Relaxed structures: Ag2GaBSSe3

Biaxial strain was applied to Ag2GaBSSe3 in the (001) plane. Positive strain is tensile. Indices refer to the conventional cell of the ordered crystal (P1). The atoms and the rest of the lattice relaxed, so that the only stress is the imposed one.

Ag2GaBSSe3 (P1), relaxed in PBEsol+D3(BJ) (GPAW):
8
Lattice="-2.8068 -2.8762 -4.9298 -2.8494 2.8947 -4.9224 5.5744 -0.0072 0.0196" pbc="T T T"
Ag -3.911 -0.141 -8.739
Ga -1.44 0.014 -6.182
S 0.099 -1.025 -4.771
Se 2.549 1.202 -4.796
B 1.352 -0.072 -3.708
Se 2.584 -1.415 -2.76
Se 0.25 1.081 -2.392
Ag 3.809 -0.03 -1.047

Ag2GaBSSe3 (P1), relaxed in r2SCAN+D3(BJ)-ATM (our DFT code):
8
Lattice="-2.8563 -2.9412 -4.9308 -2.8864 2.9506 -4.9253 5.7049 0.0057 -0.0061" pbc="T T T"
Ag -4.042 -0.093 -8.738
Ga -1.431 -0.02 -6.177
S 0.132 -1.046 -4.804
Se 2.651 1.148 -4.835
B 1.386 -0.074 -3.732
Se 2.587 -1.426 -2.713
Se 0.298 1.155 -2.445
Ag 3.994 -0.012 -1.079

Ag2GaBSSe3 (P1), -1% biaxial strain in the (001) plane, relaxed in r2SCAN (our DFT code):
8
Lattice="-2.8313 -2.9199 -5.0337 -2.8587 2.9285 -5.0294 5.6724 0.0081 -0.017" pbc="T T T"
Ag -4.026 -0.076 -8.915
Ga -1.41 -0.026 -6.309
S 0.142 -1.049 -4.909
Se 2.65 1.132 -4.943
B 1.383 -0.076 -3.818
Se 2.575 -1.41 -2.758
Se 0.298 1.155 -2.527
Ag 4 -0.006 -1.119

Ag2GaBSSe3 (P1), -1% biaxial strain in the (001) plane, relaxed in PBEsol (our DFT code):
8
Lattice="-2.7854 -2.8634 -5.0793 -2.8204 2.8837 -5.0773 5.5614 0 -0.002" pbc="T T T"
Ag -3.927 -0.083 -9.01
Ga -1.405 -0.009 -6.368
Se 2.58 1.163 -4.961
S 0.127 -1.038 -4.942
B 1.352 -0.071 -3.837
Se 2.559 -1.393 -2.801
Se 0.249 1.114 -2.534
Ag 3.873 -0.028 -1.104

Ag2GaBSSe3 (P1), -1% biaxial strain in the (001) plane, relaxed in PBEsol+D3(BJ) (GPAW):
8
Lattice="-2.7771 -2.8495 -5.0093 -2.8187 2.8639 -5.0003 5.5182 -0.0067 0.0172" pbc="T T T"
Ag -3.869 -0.139 -8.875
Ga -1.426 0.012 -6.283
Se 2.529 1.194 -4.873
S 0.099 -1.016 -4.848
B 1.343 -0.071 -3.769
Se 2.564 -1.405 -2.801
Se 0.245 1.066 -2.439
Ag 3.765 -0.033 -1.067

Ag2GaBSSe3 (P1), +1% biaxial strain in the (001) plane, relaxed in r2SCAN (our DFT code):
8
Lattice="-2.8919 -2.9766 -4.8841 -2.9199 2.9899 -4.8821 5.787 0.0082 -0.0145" pbc="T T T"
Ag -4.106 -0.075 -8.658
Ga -1.442 -0.023 -6.12
S 0.147 -1.061 -4.77
Se 2.694 1.145 -4.798
B 1.405 -0.075 -3.705
Se 2.61 -1.432 -2.678
Se 0.311 1.181 -2.439
Ag 4.083 -0.008 -1.079

Ag2GaBSSe3 (P1), +1% biaxial strain in the (001) plane, relaxed in PBEsol (our DFT code):
8
Lattice="-2.8455 -2.918 -4.9262 -2.8812 2.9452 -4.9279 5.6738 0 0.0022" pbc="T T T"
Ag -3.997 -0.084 -8.75
Ga -1.44 -0.003 -6.176
S 0.129 -1.049 -4.798
Se 2.621 1.183 -4.81
B 1.372 -0.07 -3.72
Se 2.595 -1.415 -2.724
Se 0.26 1.138 -2.441
Ag 3.95 -0.03 -1.061

Ag2GaBSSe3 (P1), +1% biaxial strain in the (001) plane, relaxed in PBEsol+D3(BJ) (GPAW):
8
Lattice="-2.8362 -2.904 -4.8488 -2.8786 2.9248 -4.8427 5.6297 -0.0068 0.0216" pbc="T T T"
Ag -3.951 -0.144 -8.601
Ga -1.455 0.015 -6.079
S 0.1 -1.034 -4.692
Se 2.569 1.21 -4.718
B 1.362 -0.072 -3.645
Se 2.603 -1.425 -2.719
Se 0.257 1.095 -2.343
Ag 3.851 -0.026 -1.027

Ag2GaBSSe3 (P1), +2% biaxial strain in the (001) plane, relaxed in r2SCAN (our DFT code):
8
Lattice="-2.9216 -3.0062 -4.809 -2.9498 3.0194 -4.8067 5.8443 0.0083 -0.014" pbc="T T T"
Ag -4.147 -0.08 -8.527
Ga -1.457 -0.024 -6.024
S 0.149 -1.067 -4.698
Se 2.716 1.15 -4.729
B 1.417 -0.076 -3.648
Se 2.629 -1.443 -2.638
Se 0.32 1.193 -2.394
Ag 4.124 -0.005 -1.06

Ag2GaBSSe3 (P1), +2% biaxial strain in the (001) plane, relaxed in PBEsol (our DFT code):
8
Lattice="-2.8749 -2.9457 -4.8485 -2.9111 2.9756 -4.8517 5.73 0 0.0038" pbc="T T T"
Ag -4.03 -0.086 -8.62
Ga -1.456 -0.001 -6.078
S 0.131 -1.054 -4.725
Se 2.642 1.191 -4.734
B 1.383 -0.069 -3.66
Se 2.613 -1.426 -2.684
Se 0.266 1.15 -2.393
Ag 3.989 -0.029 -1.04

Ag2GaBSSe3 (P1), +2% biaxial strain in the (001) plane, relaxed in PBEsol+D3(BJ) (GPAW):
8
Lattice="-2.8658 -2.9332 -4.7672 -2.9087 2.9533 -4.7602 5.6855 -0.0069 0.024" pbc="T T T"
Ag -3.995 -0.154 -8.459
Ga -1.469 0.015 -5.974
S 0.099 -1.043 -4.608
Se 2.588 1.216 -4.641
B 1.373 -0.073 -3.582
Se 2.623 -1.435 -2.676
Se 0.265 1.108 -2.291
Ag 3.892 -0.02 -1.006

Ag2GaBSSe3 (P1), +2% biaxial strain in the (001) plane, relaxed in r2SCAN+D3(BJ)-ATM (our DFT code):
8
Lattice="-2.9158 -2.9996 -4.7767 -2.9465 3.0108 -4.7716 5.8188 0.0058 -0.0039" pbc="T T T"
Ag -4.122 -0.099 -8.473
Ga -1.462 -0.02 -5.982
S 0.137 -1.058 -4.658
Se 2.695 1.159 -4.689
B 1.409 -0.074 -3.614
Se 2.624 -1.448 -2.631
Se 0.314 1.18 -2.353
Ag 4.076 -0.01 -1.037

Ag2GaBSSe3 (P1), +2% biaxial strain in the (001) plane, other dimensions held, relaxed in r2SCAN (our DFT code):
8
Lattice="-2.9188 -3.0067 -4.9594 -2.947 3.0189 -4.9568 5.8443 0.0083 -0.0165" pbc="T T T"
Ag -4.21 -0.055 -8.763
Ga -1.442 -0.042 -6.207
Se 2.723 1.12 -4.88
S 0.158 -1.092 -4.84
B 1.412 -0.085 -3.77
Se 2.619 -1.424 -2.683
Se 0.322 1.217 -2.519
Ag 4.19 0.005 -1.118

Ag2GaBSSe3 (P1), +2% biaxial strain in the (001) plane, other dimensions held, relaxed in PBEsol (our DFT code):
8
Lattice="-2.8718 -2.9483 -5.0032 -2.9079 2.9729 -5.0032 5.73 0 0.0002" pbc="T T T"
Ag -4.086 -0.064 -8.872
Ga -1.441 -0.023 -6.265
S 0.142 -1.081 -4.871
Se 2.65 1.161 -4.89
B 1.378 -0.078 -3.783
Se 2.605 -1.407 -2.732
Se 0.266 1.173 -2.519
Ag 4.044 -0.022 -1.091

Ag2GaBSSe3 (P1), +2% biaxial strain in the (001) plane, other dimensions held, relaxed in PBEsol+D3(BJ) (GPAW):
8
Lattice="-2.8623 -2.9332 -4.9304 -2.9052 2.9533 -4.9237 5.6855 -0.0069 0.0195" pbc="T T T"
Ag -4.025 -0.114 -8.749
Ga -1.46 -0.007 -6.174
S 0.119 -1.059 -4.778
Se 2.605 1.189 -4.797
B 1.367 -0.076 -3.708
Se 2.607 -1.419 -2.726
Se 0.252 1.132 -2.426
Ag 3.936 -0.034 -1.042
